Relaxed point defects in Al2MgGeN4 (Pmn21)

Each is one defect in a periodic cell, named by the atoms that it adds and removes. Nearby atoms may have rearranged, and its site needn't be the most stable one. Unless it was free, the lattice is the bulk crystal's, which may come from another functional.

One N vacancy (Al16Ge8Mg8N31, charge +3), loosely relaxed in r2SCAN:
63
Lattice="6.3902 5.4445 -5.0776 6.3902 -5.4445 -5.0776 -6.3902 5.4445 -5.0776" pbc="T T T"
N 6.393 4.537 -13.177
Al 4.746 3.579 -12.685
Al 8.011 3.599 -12.681
N 6.388 1.077 -10.815
Al 1.643 1.816 -10.776
N 1.698 3.626 -10.831
N 4.675 3.588 -10.812
N 8.101 3.576 -10.816
N 1.707 9.027 -10.811
N 3.2 0.869 -10.621
N 9.594 0.869 -10.621
N 3.204 6.318 -10.632
Al 4.793 1.831 -10.151
Al 7.994 1.82 -10.157
Ge 3.195 4.5 -10.165
Al 1.596 7.268 -10.162
Mg 6.402 4.466 -10.144
N 3.193 -1.067 -8.275
N 9.59 -1.043 -8.268
N -1.404 1.877 -8.284
N 4.904 1.873 -8.277
N 7.871 1.873 -8.282
N 3.18 4.359 -8.276
N -1.49 7.308 -8.29
N 1.498 7.3 -8.276
N 6.376 -0.847 -8.091
N -0.011 4.602 -8.09
N 6.38 4.56 -8.083
Al 7.965 -1.745 -7.655
Mg 9.543 0.932 -7.659
Mg 3.22 6.399 -7.652
Al 4.812 -1.817 -7.612
Mg 3.377 0.808 -7.578
Ge 6.4 0.971 -7.607
Al -1.579 3.645 -7.597
Al 4.796 3.612 -7.605
Al 7.984 3.617 -7.611
Ge -0.006 6.452 -7.605
Ge -0.286 0.75 -7.453
Al 1.596 4.012 -7.468
N 6.381 -4.395 -5.753
N 4.692 -1.864 -5.734
N 0.006 1.054 -5.688
N 6.39 1.075 -5.737
N -1.708 3.59 -5.733
N 1.693 3.579 -5.7
N 4.679 3.583 -5.733
N 3.18 0.868 -5.528
Al 4.802 -3.621 -5.114
Ge 3.195 -0.985 -5.071
Mg 6.382 -0.89 -5.122
Al 4.803 1.83 -5.089
Al -1.64 1.854 -5.058
Ge -3.208 4.477 -5.075
Ge 3.229 4.503 -5.054
Mg 6.396 4.528 -5.141
Mg -0.04 4.568 -5.08
Al 1.623 1.821 -5.024
N 3.209 -1.112 -3.201
N -1.485 1.876 -3.204
N 1.505 1.859 -3.093
Mg 3.255 0.842 -2.655
Ge -0.046 0.919 -2.569

One N vacancy (Al16Ge8Mg8N31, charge -3), loosely relaxed in r2SCAN:
63
Lattice="6.3902 5.4445 -5.0776 6.3902 -5.4445 -5.0776 -6.3902 5.4445 -5.0776" pbc="T T T"
N 6.325 4.291 -13.153
Al 4.769 3.582 -12.69
Al 7.933 3.623 -12.716
Mg 3.374 6.368 -12.745
N 1.685 3.625 -10.86
N 6.378 1.105 -10.771
N 4.614 3.54 -10.794
N 8.134 3.552 -10.816
N 1.689 9.022 -10.805
N 3.191 0.859 -10.653
N 9.606 0.897 -10.579
N 3.171 6.314 -10.638
Mg 6.37 4.524 -10.377
Al 1.501 1.791 -10.319
Al 4.745 1.813 -10.13
Al 8.006 1.823 -10.123
Mg 0.011 4.53 -10.133
Ge 3.163 4.489 -10.143
Al 1.593 7.264 -10.142
Mg 0.002 10.066 -10.083
N 3.191 -1.089 -8.279
N 9.585 -1.039 -8.25
N -1.291 1.894 -8.338
N 3.188 4.384 -8.254
N -1.564 7.253 -8.263
N 1.507 7.255 -8.26
N 4.848 1.823 -8.239
N 7.903 1.819 -8.238
N 6.364 -0.866 -8.097
N 6.38 4.468 -8.148
N -0.046 4.678 -8.05
Ge 0.703 1.438 -8.039
Al 4.773 -1.812 -7.594
Al 7.984 -1.802 -7.645
Mg 3.101 0.845 -7.608
Ge 6.381 0.943 -7.593
Al -1.543 3.592 -7.626
Al 4.798 3.616 -7.613
Al 7.951 3.601 -7.612
Al 1.525 3.706 -7.572
Mg 3.181 6.343 -7.589
Ge -0.036 6.47 -7.589
N 6.347 -4.405 -5.997
N 4.702 -1.823 -5.723
N 6.379 1.066 -5.715
N -1.724 3.578 -5.744
N 4.677 3.584 -5.73
N 1.705 3.67 -5.679
N 3.214 0.86 -5.521
Al 1.556 1.825 -5.159
Al 4.883 -3.62 -5.136
Ge 3.197 -0.963 -5.052
N -0.059 1.017 -5.125
Al 4.775 1.829 -5.057
Ge -3.216 4.488 -5.07
Mg -0.031 4.549 -5.112
Al -1.645 1.824 -5.022
Ge 3.214 4.513 -5.036
N 3.187 -1.125 -3.176
N 1.559 1.91 -3.194
N -1.622 1.918 -3.144
Ge -0.03 0.937 -2.889
Mg 3.161 0.861 -2.592

One N vacancy (Al16Ge8Mg8N31, charge +1), loosely relaxed in r2SCAN:
63
Lattice="6.3902 5.4445 -5.0776 6.3902 -5.4445 -5.0776 -6.3902 5.4445 -5.0776" pbc="T T T"
N 6.409 4.595 -13.155
Al 4.804 3.642 -12.696
Al 7.982 3.617 -12.692
N 6.383 1.065 -10.809
N 1.69 3.584 -10.791
N 4.675 3.58 -10.812
N 8.095 3.575 -10.811
N 1.699 9.026 -10.819
N 3.18 0.872 -10.58
N 9.584 0.867 -10.626
N 3.194 6.308 -10.622
Al 1.591 1.804 -10.346
Al 7.989 1.819 -10.154
Ge 3.197 4.489 -10.156
Mg 6.39 4.549 -10.228
Al 1.598 7.264 -10.162
Al 4.795 1.831 -10.147
N 3.191 -1.07 -8.271
N 9.582 -1.065 -8.266
N -1.437 1.875 -8.282
N 4.893 1.859 -8.266
N 7.882 1.858 -8.271
N 3.174 4.335 -8.272
N -1.493 7.318 -8.273
N 1.491 7.302 -8.275
N 6.388 -0.868 -8.078
N -0.012 4.582 -8.092
N 6.379 4.573 -8.103
Mg 9.614 0.914 -7.657
Mg 3.2 6.357 -7.66
Al 4.797 -1.826 -7.62
Al 7.977 -1.808 -7.625
Mg 3.213 0.88 -7.649
Ge 0.112 1.013 -7.646
Ge 6.395 0.957 -7.606
Al -1.6 3.623 -7.619
Al 4.802 3.615 -7.611
Al 7.978 3.622 -7.626
Al 1.568 3.755 -7.558
Ge -0.003 6.422 -7.608
N 6.371 -4.39 -5.74
N 4.677 -1.864 -5.741
N 0.019 1.088 -5.743
N 6.385 1.072 -5.731
N -1.714 3.589 -5.738
N 1.703 3.578 -5.723
N 4.68 3.584 -5.732
N 3.185 0.873 -5.556
Al 4.781 -3.618 -5.08
Ge 3.188 -0.962 -5.076
Mg 6.368 -0.895 -5.124
Al -1.597 1.821 -5.102
Al 1.602 1.818 -5.057
Al 4.785 1.825 -5.081
Ge -3.207 4.466 -5.067
Mg -0.018 4.542 -5.097
Ge 3.206 4.495 -5.062
Mg 6.387 4.528 -5.101
N 3.194 -1.067 -3.195
N -1.486 1.859 -3.211
N 1.493 1.861 -3.167
Ge -0.014 0.943 -2.557
Mg 3.21 0.901 -2.585

One N vacancy (Al16Ge8Mg8N31, charge -1), loosely relaxed in r2SCAN:
63
Lattice="6.3902 5.4445 -5.0776 6.3902 -5.4445 -5.0776 -6.3902 5.4445 -5.0776" pbc="T T T"
N 6.306 4.42 -13.165
Al 4.741 3.57 -12.706
Al 7.942 3.617 -12.697
N 1.715 3.698 -10.898
N 6.383 1.077 -10.805
N 4.655 3.565 -10.815
N 8.093 3.572 -10.806
N 1.698 9.033 -10.805
N 3.163 0.884 -10.579
N 9.603 0.878 -10.598
N 3.192 6.356 -10.649
Ge 3.208 4.542 -10.166
Mg 6.367 4.512 -10.181
Al 1.593 7.27 -10.163
Al 4.767 1.82 -10.136
Al 7.994 1.819 -10.147
Al 1.625 1.996 -10.082
N 3.173 -1.072 -8.266
N 9.564 -1.074 -8.32
N 4.867 1.867 -8.256
N 7.881 1.856 -8.265
N 3.268 4.493 -8.285
N -1.537 7.253 -8.279
N 1.484 7.292 -8.276
N -1.353 1.831 -8.245
N 6.37 -0.854 -8.134
N 0.003 4.588 -8.092
N 6.41 4.584 -8.062
Al 1.651 3.62 -7.791
Al 7.968 -1.79 -7.668
Mg 3.029 0.948 -7.704
Mg 9.653 0.905 -7.683
Al 4.789 -1.796 -7.615
Ge 6.373 0.959 -7.617
Al -1.553 3.588 -7.619
Al 4.806 3.644 -7.623
Al 7.989 3.615 -7.607
Ge -0.016 6.405 -7.615
Mg 3.206 6.409 -7.622
Ge 0.211 0.821 -7.548
N 1.719 3.534 -5.843
N 6.445 -4.331 -5.699
N 4.688 -1.855 -5.727
N 6.377 1.077 -5.738
N -1.714 3.59 -5.734
N 4.692 3.583 -5.747
N 3.177 0.865 -5.566
N -0.052 1.023 -5.623
Mg 0.015 4.524 -5.18
Ge 3.191 -0.956 -5.076
Mg 6.389 -0.89 -5.112
Al -1.61 1.827 -5.061
Al 1.568 1.794 -5.096
Al 4.765 1.816 -5.092
Ge -3.205 4.49 -5.063
Ge 3.188 4.471 -5.118
Mg 6.388 4.56 -5.084
Al 4.837 -3.615 -5.037
N 3.209 -1.098 -3.191
N -1.48 1.891 -3.164
N 1.495 1.88 -3.204
Mg 3.163 0.88 -2.549
Ge 0.015 0.979 -2.516

One N vacancy (Al16Ge8Mg8N31, charge +2, atomic moments summing to 0.5 μB), loosely relaxed in r2SCAN:
63
Lattice="6.3902 5.4445 -5.0776 6.3902 -5.4445 -5.0776 -6.3902 5.4445 -5.0776" pbc="T T T"
N 6.404 4.565 -13.155
Al 4.779 3.62 -12.685
Al 7.998 3.606 -12.687
N 6.388 1.074 -10.809
N 1.691 3.616 -10.818
N 4.67 3.581 -10.809
N 8.1 3.574 -10.813
N 1.7 9.028 -10.815
Al 1.629 1.808 -10.666
N 3.198 0.865 -10.618
N 9.593 0.871 -10.619
N 3.196 6.312 -10.625
Al 7.994 1.819 -10.151
Ge 3.195 4.496 -10.159
Mg 6.393 4.504 -10.193
Al 1.596 7.265 -10.163
Al 4.794 1.829 -10.149
N 3.191 -1.061 -8.274
N 9.588 -1.053 -8.267
N -1.417 1.875 -8.279
N 4.89 1.859 -8.27
N 7.878 1.861 -8.272
N 3.172 4.341 -8.272
N -1.484 7.321 -8.282
N 1.498 7.302 -8.277
N 6.378 -0.856 -8.09
N -0.013 4.595 -8.085
N 6.376 4.561 -8.102
Mg 9.59 0.921 -7.655
Mg 3.204 6.373 -7.651
Al 4.801 -1.817 -7.617
Al 7.969 -1.763 -7.647
Mg 3.263 0.859 -7.612
Ge 6.393 0.963 -7.606
Al -1.59 3.633 -7.606
Al 4.798 3.609 -7.609
Al 7.979 3.617 -7.619
Ge 0 6.442 -7.603
Ge -0.039 0.901 -7.544
Al 1.577 3.868 -7.507
N 6.372 -4.4 -5.751
N 4.687 -1.863 -5.738
N 0.01 1.068 -5.688
N 6.386 1.072 -5.734
N -1.712 3.587 -5.734
N 1.698 3.578 -5.698
N 4.68 3.586 -5.734
N 3.182 0.873 -5.527
Al 4.796 -3.618 -5.094
Ge 3.193 -0.975 -5.075
Mg 6.374 -0.891 -5.117
Al -1.623 1.834 -5.08
Al 4.797 1.831 -5.085
Ge -3.208 4.471 -5.072
Ge 3.22 4.502 -5.057
Mg 6.392 4.527 -5.109
Mg -0.032 4.557 -5.091
Al 1.612 1.819 -5.024
N 3.201 -1.096 -3.2
N -1.495 1.868 -3.207
N 1.498 1.858 -3.101
Ge -0.045 0.923 -2.569
Mg 3.247 0.865 -2.641

One N vacancy (Al16Ge8Mg8N31, charge -2, atomic moments summing to 0.4 μB), relaxed in r2SCAN:
63
Lattice="6.3902 5.4445 -5.0776 6.3902 -5.4445 -5.0776 -6.3902 5.4445 -5.0776" pbc="T T T"
N 6.307 4.42 -13.135
Al 4.752 3.573 -12.685
Al 7.944 3.634 -12.698
Mg 3.288 6.356 -12.749
N 1.704 3.645 -10.886
N 6.389 1.088 -10.798
N 4.643 3.557 -10.799
N 8.104 3.572 -10.806
N 1.694 9.031 -10.808
N 3.206 0.863 -10.662
N 9.612 0.899 -10.585
N 3.175 6.334 -10.644
Mg 6.361 4.516 -10.216
Al 1.593 7.271 -10.157
Al 4.76 1.814 -10.141
Al 8 1.825 -10.139
Al 1.602 1.892 -10.084
Ge 3.181 4.509 -10.148
Mg 0.013 10.038 -10.128
N 3.176 -1.056 -8.27
N 9.578 -1.065 -8.28
N -1.327 1.841 -8.263
N 7.887 1.849 -8.255
N 4.862 1.857 -8.255
N 3.25 4.48 -8.266
N -1.525 7.261 -8.281
N 1.489 7.298 -8.271
N 6.369 -0.855 -8.12
N 0.014 4.585 -8.076
N 6.403 4.565 -8.096
Al 7.971 -1.807 -7.663
Mg 2.97 0.986 -7.715
Al 1.646 3.559 -7.704
Al 4.782 -1.79 -7.618
Ge 0.31 0.887 -7.593
Ge 6.37 0.957 -7.609
Al -1.542 3.585 -7.617
Al 4.799 3.639 -7.62
Al 7.983 3.617 -7.612
Ge -0.01 6.405 -7.61
Mg 3.2 6.399 -7.613
N 6.406 -4.346 -5.785
N 1.716 3.615 -5.753
N 4.695 -1.845 -5.732
N 6.38 1.07 -5.73
N -1.72 3.58 -5.737
N 4.7 3.597 -5.736
N 3.192 0.871 -5.555
N -0.078 1.015 -5.61
Al 1.552 1.813 -5.159
Mg -0.003 4.539 -5.156
Al 4.851 -3.608 -5.055
Ge 3.197 -0.948 -5.079
Mg 6.404 -0.907 -5.096
Al -1.624 1.816 -5.066
Al 4.771 1.825 -5.089
Ge -3.207 4.501 -5.071
Ge 3.202 4.497 -5.077
N 3.211 -1.11 -3.196
N -1.512 1.904 -3.182
N 1.488 1.88 -3.243
Mg 3.162 0.882 -2.597
Ge -0.003 0.973 -2.581

One N vacancy (Al16Ge8Mg8N31, charge -4, atomic moments summing to 0.5 μB), loosely relaxed in r2SCAN:
63
Lattice="6.3902 5.4445 -5.0776 6.3902 -5.4445 -5.0776 -6.3902 5.4445 -5.0776" pbc="T T T"
N 6.33 4.273 -13.111
Al 4.766 3.573 -12.688
Al 7.947 3.626 -12.708
Mg 3.312 6.357 -12.739
N 1.688 3.626 -10.856
N 6.381 1.107 -10.774
N 4.607 3.534 -10.795
N 8.148 3.547 -10.812
N 1.683 9.027 -10.797
N 3.204 0.85 -10.663
N 9.584 0.875 -10.615
N 3.163 6.316 -10.636
Mg 6.371 4.517 -10.414
Al 1.509 1.798 -10.246
Al 4.747 1.811 -10.127
Al 8.012 1.819 -10.125
Mg 0.012 4.514 -10.116
Ge 3.166 4.49 -10.136
Al 1.592 7.267 -10.138
Mg 0.005 10.099 -10.043
N -1.51 1.913 -8.369
N 3.197 -1.081 -8.277
N 9.582 -1.051 -8.253
N 3.212 4.419 -8.257
N -1.562 7.248 -8.263
N 1.51 7.259 -8.263
N 4.895 1.828 -8.245
N 7.898 1.825 -8.241
N 6.384 4.465 -8.151
N 6.374 -0.867 -8.11
Ge 0.742 1.46 -7.989
N -0.034 4.664 -8.04
Al 4.781 -1.806 -7.598
Al 7.983 -1.815 -7.645
Mg 3.141 0.891 -7.627
Ge 6.395 0.938 -7.593
Al -1.565 3.575 -7.635
Al 1.567 3.632 -7.595
Al 4.804 3.618 -7.614
Al 7.952 3.61 -7.61
Mg 3.183 6.35 -7.601
Ge -0.03 6.459 -7.593
N 6.348 -4.389 -5.99
N 4.704 -1.814 -5.733
N 6.387 1.057 -5.712
N -1.726 3.574 -5.742
N 4.691 3.585 -5.723
N 1.711 3.662 -5.689
N 3.233 0.854 -5.519
Al 1.557 1.812 -5.201
Al 4.851 -3.619 -5.129
N -0.063 1.001 -5.087
Al 4.782 1.825 -5.055
Ge -3.212 4.49 -5.069
Mg -0.022 4.54 -5.143
Ge 3.205 -0.957 -5.045
Al -1.646 1.822 -5.029
Ge 3.211 4.505 -5.044
N 3.169 -1.083 -3.169
N 1.562 1.916 -3.217
N -1.622 1.929 -3.148
Ge -0.024 0.94 -2.899
Mg 3.15 0.878 -2.588

One Mg vacancy (Al16Ge8Mg7N32, charge -1, atomic moments summing to 0.7 μB), loosely relaxed in r2SCAN:
63
Lattice="6.3902 5.4445 -5.0776 6.3902 -5.4445 -5.0776 -6.3902 5.4445 -5.0776" pbc="T T T"
N 6.389 4.57 -13.165
Al 4.793 3.612 -12.692
Al 7.985 3.612 -12.69
N 6.389 1.171 -10.851
N 1.724 3.565 -10.812
N 4.672 3.583 -10.811
N 8.107 3.583 -10.81
N 1.719 9.038 -10.813
N 3.195 0.873 -10.63
N 9.584 0.871 -10.629
N 3.195 6.311 -10.626
Al 1.605 1.82 -10.158
Al 4.812 1.799 -10.167
Al 7.967 1.798 -10.167
Ge 3.193 4.485 -10.151
Mg 6.39 4.508 -10.199
Al 1.604 7.271 -10.156
N 3.197 -1.063 -8.268
N 9.581 -1.064 -8.269
N -1.483 1.858 -8.277
N 1.481 1.859 -8.277
N 4.898 1.868 -8.277
N 7.88 1.867 -8.277
N 3.189 4.381 -8.273
N -1.492 7.309 -8.285
N 1.491 7.309 -8.284
N -0.001 4.589 -8.154
N 6.389 4.572 -8.086
N 6.388 -0.872 -7.904
Mg 9.582 0.915 -7.651
Mg 3.187 6.354 -7.658
Al 4.812 -1.812 -7.627
Al 7.966 -1.811 -7.63
Ge -0.001 0.95 -7.609
Mg 3.196 0.916 -7.649
Ge 6.389 0.945 -7.63
Al -1.562 3.64 -7.641
Al 1.561 3.64 -7.637
Al 4.788 3.621 -7.622
Al 7.99 3.621 -7.623
Ge -0.001 6.394 -7.587
N -1.801 3.513 -5.793
N 1.798 3.514 -5.793
N 6.39 -4.38 -5.732
N 4.664 -1.881 -5.733
N 0 1.045 -5.73
N 6.39 1.118 -5.738
N 4.674 3.595 -5.735
N 3.194 0.866 -5.548
Mg 6.389 -0.888 -5.211
Al 4.783 -3.626 -5.08
Ge 3.195 -0.959 -5.073
Al -1.586 1.814 -5.072
Al 1.585 1.818 -5.074
Al 4.785 1.827 -5.079
Ge -3.173 4.51 -5.062
Ge 3.17 4.505 -5.065
Mg 6.39 4.538 -5.111
N 3.199 -1.064 -3.195
N -1.489 1.859 -3.193
N 1.487 1.859 -3.194
Mg 3.201 0.91 -2.581
Ge -0.001 0.954 -2.534

One Al vacancy (Al15Ge8Mg8N32, charge -2, atomic moments summing to 0.7 μB), loosely relaxed in r2SCAN:
63
Lattice="6.3902 5.4445 -5.0776 6.3902 -5.4445 -5.0776 -6.3902 5.4445 -5.0776" pbc="T T T"
N 6.382 4.557 -13.166
Al 4.783 3.613 -12.702
Al 7.983 3.618 -12.7
N 1.679 3.808 -10.876
N 6.428 1.095 -10.821
N 4.689 3.58 -10.822
N 8.098 3.587 -10.815
N 1.728 9.01 -10.821
N 3.407 0.76 -10.625
N 9.546 0.879 -10.639
N 3.229 6.337 -10.606
Al 4.798 1.811 -10.163
Al 7.998 1.83 -10.153
Ge 3.169 4.476 -10.17
Mg 6.385 4.527 -10.193
Al 1.615 7.253 -10.169
N 3.193 -1.11 -8.276
N 9.589 -1.066 -8.296
N -1.521 1.86 -8.28
N 4.935 1.891 -8.274
N 7.885 1.862 -8.267
N 3.209 4.391 -8.271
N -1.512 7.302 -8.287
N 1.479 7.304 -8.284
N 6.37 -0.859 -8.126
N -0.018 4.591 -8.083
N 6.406 4.576 -8.108
N 1.476 1.872 -8.044
Mg 3.211 0.897 -7.813
Mg 3.214 6.366 -7.67
Al 4.801 -1.828 -7.623
Al 7.976 -1.819 -7.593
Ge -0.046 0.936 -7.624
Mg 9.571 0.889 -7.623
Ge 6.391 0.951 -7.604
Al -1.603 3.622 -7.618
Al 4.814 3.642 -7.618
Al 7.985 3.631 -7.62
Al 1.594 3.672 -7.638
Ge -0.017 6.414 -7.614
Mg -3.237 6.379 -7.533
N 6.201 -4.48 -5.759
N -1.675 3.523 -5.753
N 4.667 -1.855 -5.737
N 0 1.038 -5.734
N 6.377 1.079 -5.728
N 1.704 3.599 -5.743
N 4.684 3.577 -5.739
N 3.192 0.875 -5.607
Al 4.769 -3.631 -5.094
Ge 3.192 -0.93 -5.084
Mg 6.389 -0.933 -5.108
Al -1.582 1.808 -5.074
Al 1.602 1.822 -5.101
Al 4.77 1.82 -5.096
Ge -3.152 4.479 -5.092
Ge 3.203 4.502 -5.089
Mg -0.02 4.557 -5.143
Mg 6.426 4.56 -5.118
N 3.191 -1.049 -3.203
N -1.472 1.872 -3.21
N 1.483 1.87 -3.211
Ge 0.005 0.966 -2.476

One Ge vacancy (Al16Ge7Mg8N32, charge -4), loosely relaxed in r2SCAN:
63
Lattice="6.3902 5.4445 -5.0776 6.3902 -5.4445 -5.0776 -6.3902 5.4445 -5.0776" pbc="T T T"
N 6.393 4.33 -13.049
Al 4.808 3.583 -12.71
Al 7.978 3.583 -12.709
Mg 3.306 6.354 -12.739
N 6.393 1.084 -10.793
N 4.623 3.538 -10.815
N 8.163 3.538 -10.815
N 1.691 3.64 -10.84
N 1.674 9.036 -10.802
N 3.208 0.854 -10.656
N 9.577 0.854 -10.656
Mg 6.393 4.608 -10.616
N 3.19 6.322 -10.627
Al 1.605 7.265 -10.162
Al 1.581 1.847 -10.14
Al 4.764 1.815 -10.131
Al 8.021 1.815 -10.13
Mg 0.002 4.519 -10.13
Ge 3.189 4.496 -10.13
Mg 0.002 10.094 -9.977
N -1.639 1.967 -8.378
N 1.642 1.967 -8.378
N 3.193 -1.074 -8.284
N 9.592 -1.074 -8.283
N 3.234 4.431 -8.253
N -1.518 7.241 -8.284
N 1.522 7.241 -8.283
N 4.897 1.843 -8.248
N 7.888 1.843 -8.247
N 6.392 -0.861 -8.132
N 6.392 4.544 -8.14
N 0.002 4.587 -8.041
Mg 3.088 0.91 -7.662
Al 4.795 -1.799 -7.624
Al 7.99 -1.799 -7.624
Ge 6.392 0.948 -7.61
Al -1.603 3.562 -7.637
Al 1.608 3.562 -7.637
Al 4.825 3.637 -7.628
Al 7.96 3.637 -7.628
Ge 0.002 6.405 -7.608
Mg 3.215 6.355 -7.639
N 6.392 -4.363 -5.818
N 4.704 -1.804 -5.762
N 6.393 1.051 -5.726
N -1.729 3.59 -5.736
N 1.734 3.591 -5.736
N 4.721 3.593 -5.725
N 3.205 0.878 -5.551
N 0.002 1.086 -5.39
Mg 0.002 4.509 -5.174
Al 4.813 -3.597 -5.062
Ge 3.206 -0.948 -5.052
Al -1.571 1.815 -5.082
Al 1.576 1.815 -5.083
Al 4.789 1.821 -5.084
Ge -3.209 4.493 -5.083
Ge 3.214 4.493 -5.082
N 3.16 -1.014 -3.175
N -1.538 1.908 -3.163
N 1.543 1.908 -3.162
Ge 0.002 0.955 -2.672
Mg 3.18 0.911 -2.56

One Ge vacancy (Al16Ge7Mg8N32, charge -3, atomic moments summing to 0.7 μB), loosely relaxed in r2SCAN:
63
Lattice="6.3902 5.4445 -5.0776 6.3902 -5.4445 -5.0776 -6.3902 5.4445 -5.0776" pbc="T T T"
N 6.393 4.343 -13.068
Al 4.814 3.578 -12.714
Al 7.972 3.577 -12.714
Mg 3.331 6.343 -12.727
N 6.393 1.08 -10.791
N 4.631 3.541 -10.818
N 8.154 3.541 -10.818
N 1.691 3.636 -10.833
N 1.681 9.033 -10.807
N 3.193 0.867 -10.632
N 9.592 0.866 -10.633
Mg 6.393 4.63 -10.642
N 3.2 6.322 -10.625
Al 1.565 1.846 -10.187
Al 1.61 7.263 -10.162
Al 4.772 1.819 -10.133
Al 8.013 1.819 -10.134
Mg 0.002 4.538 -10.145
Ge 3.197 4.495 -10.14
Mg 0.002 10.055 -10.002
N -1.557 1.98 -8.381
N 1.563 1.982 -8.381
N 3.187 -1.073 -8.278
N 9.597 -1.073 -8.278
N 3.214 4.391 -8.258
N -1.522 7.235 -8.282
N 1.526 7.235 -8.282
N 4.88 1.839 -8.247
N 7.904 1.839 -8.247
N 6.392 -0.863 -8.117
N 6.392 4.544 -8.14
N 0.001 4.602 -8.049
Al 4.792 -1.8 -7.623
Al 7.993 -1.8 -7.623
Mg 3.065 0.897 -7.649
Ge 6.393 0.949 -7.609
Al -1.577 3.606 -7.613
Al 1.58 3.609 -7.611
Al 4.826 3.631 -7.628
Al 7.959 3.631 -7.628
Mg 3.214 6.339 -7.636
Ge 0.002 6.418 -7.604
N 6.392 -4.383 -5.811
N 4.703 -1.809 -5.756
N 6.392 1.061 -5.729
N -1.727 3.597 -5.728
N 1.731 3.597 -5.727
N 4.714 3.589 -5.729
N 3.195 0.877 -5.547
N 0.003 1.116 -5.461
Al 4.828 -3.598 -5.107
Ge 3.198 -0.949 -5.062
Al -1.563 1.819 -5.068
Al 1.569 1.819 -5.066
Al 4.785 1.819 -5.084
Ge -3.213 4.492 -5.074
Mg 0.002 4.515 -5.145
Ge 3.217 4.492 -5.074
N 3.179 -1.052 -3.18
N -1.532 1.896 -3.152
N 1.537 1.897 -3.151
Ge 0.002 0.942 -2.654
Mg 3.181 0.895 -2.558

One interstitial N atom (Al16Ge8Mg8N33, charge +1, atomic moments summing to 1.4 μB), loosely relaxed in r2SCAN:
65
Lattice="6.3902 5.4445 -5.0776 6.3902 -5.4445 -5.0776 -6.3902 5.4445 -5.0776" pbc="T T T"
N 6.422 4.611 -13.179
Al 4.827 3.663 -12.704
Al 8.04 3.722 -12.707
N 6.421 1.102 -10.781
N 1.752 3.592 -10.828
N 4.712 3.602 -10.831
N 8.102 3.604 -10.832
N 1.734 9.051 -10.832
N 9.594 0.865 -10.652
N 3.222 0.897 -10.649
N 3.218 6.323 -10.628
Al 1.626 1.842 -10.17
Al 4.796 1.853 -10.157
Ge 3.23 4.502 -10.157
Mg 6.409 4.558 -10.202
Al 1.639 7.295 -10.176
Al 8.04 1.851 -10.149
N -0.531 4.358 -8.542
N 9.612 -1.084 -8.286
N 3.237 -1.013 -8.311
N -1.529 1.78 -8.287
N 1.513 1.889 -8.277
N 4.933 1.882 -8.281
N 7.903 1.873 -8.277
N 3.313 4.391 -8.284
N -1.43 7.328 -8.272
N 1.586 7.433 -8.293
N 6.407 4.601 -8.102
N 6.417 -0.87 -8.049
N 0.515 4.849 -7.993
Al 4.788 -1.833 -7.672
Mg 3.242 0.918 -7.658
Mg 3.239 6.37 -7.675
Al 8.033 -1.845 -7.638
Mg 9.559 0.845 -7.646
Ge 0.016 0.978 -7.614
Ge 6.415 0.98 -7.632
Al -1.867 3.453 -7.605
Al 1.852 3.556 -7.559
Al 4.872 3.638 -7.615
Al 7.944 3.639 -7.627
Ge 0.115 6.68 -7.539
N 4.628 -1.905 -5.814
N 6.429 1.096 -5.75
N -1.686 3.595 -5.768
N 6.413 -4.354 -5.738
N 0.029 1.087 -5.744
N 1.755 3.572 -5.714
N 4.72 3.589 -5.734
Mg 6.37 -0.923 -5.486
N 3.237 0.876 -5.547
Al 4.792 -3.633 -5.107
Ge 3.203 -0.952 -5.098
Al -1.573 1.822 -5.093
Al 1.635 1.809 -5.072
Al 4.831 1.827 -5.087
Ge -3.178 4.528 -5.1
Mg 0.035 4.54 -5.114
Ge 3.239 4.502 -5.074
Mg 6.42 4.562 -5.119
N 3.11 -1.066 -3.224
N -1.451 1.868 -3.228
N 1.522 1.855 -3.2
Mg 3.238 0.902 -2.595
Ge 0.026 0.97 -2.539

One interstitial N atom (Al16Ge8Mg8N33, charge +3), loosely relaxed in r2SCAN:
65
Lattice="6.3902 5.4445 -5.0776 6.3902 -5.4445 -5.0776 -6.3902 5.4445 -5.0776" pbc="T T T"
N 6.401 4.577 -13.05
Al 4.752 3.613 -12.638
Al 8.041 3.612 -12.642
N 6.411 1.072 -10.82
N 1.717 3.57 -10.782
N 4.667 3.569 -10.777
N 8.135 3.564 -10.781
N 1.744 9.031 -10.819
N 3.298 0.865 -10.61
N 9.53 0.856 -10.609
N 3.207 6.313 -10.641
N 0.578 0.6 -10.314
Mg 6.401 4.486 -10.291
Al 1.641 7.226 -10.162
Al 4.874 1.821 -10.128
Al 7.954 1.815 -10.127
Ge 3.216 4.525 -10.127
Al 2.015 1.978 -9.945
Mg 0.002 9.404 -9.91
N 3.209 -1.062 -8.256
N 4.912 1.866 -8.251
N 7.883 1.871 -8.252
N 3.19 4.387 -8.26
N -1.476 7.341 -8.282
N 1.486 7.34 -8.292
N 9.578 -1.072 -8.244
N -1.474 1.87 -8.243
N 1.518 1.88 -8.181
N 6.398 -0.862 -8.05
N 0.008 4.601 -8.079
N 6.39 4.552 -8.128
Al 4.813 -1.799 -7.614
Al 7.975 -1.809 -7.594
Mg 3.247 0.879 -7.592
Mg 9.568 0.89 -7.633
Ge 0.006 0.964 -7.559
Ge 6.4 0.965 -7.584
Al 4.779 3.619 -7.608
Al 8.011 3.625 -7.622
Al -1.569 3.666 -7.596
Al 1.583 3.685 -7.573
Mg -3.164 6.355 -7.636
Ge 0.005 6.423 -7.615
Mg 3.17 6.358 -7.637
N 6.032 -4.525 -5.825
N 4.692 -1.854 -5.728
N 0.003 1.078 -5.669
N 6.394 1.098 -5.707
N -1.694 3.604 -5.729
N 1.706 3.605 -5.711
N 4.662 3.579 -5.728
N 3.188 0.868 -5.534
Mg 6.4 -0.893 -5.092
Al 4.757 1.787 -5.075
Al -1.639 1.858 -5.134
Al 1.64 1.858 -5.109
Mg 0.005 4.558 -5.086
Ge 3.189 -0.927 -5.045
Ge -3.165 4.492 -5.046
Ge 3.189 4.484 -5.035
Al 4.47 -3.485 -4.946
N 3.214 -1.06 -3.183
N -1.531 1.883 -3.228
N 1.508 1.866 -3.189
Ge -0.02 0.918 -3.045
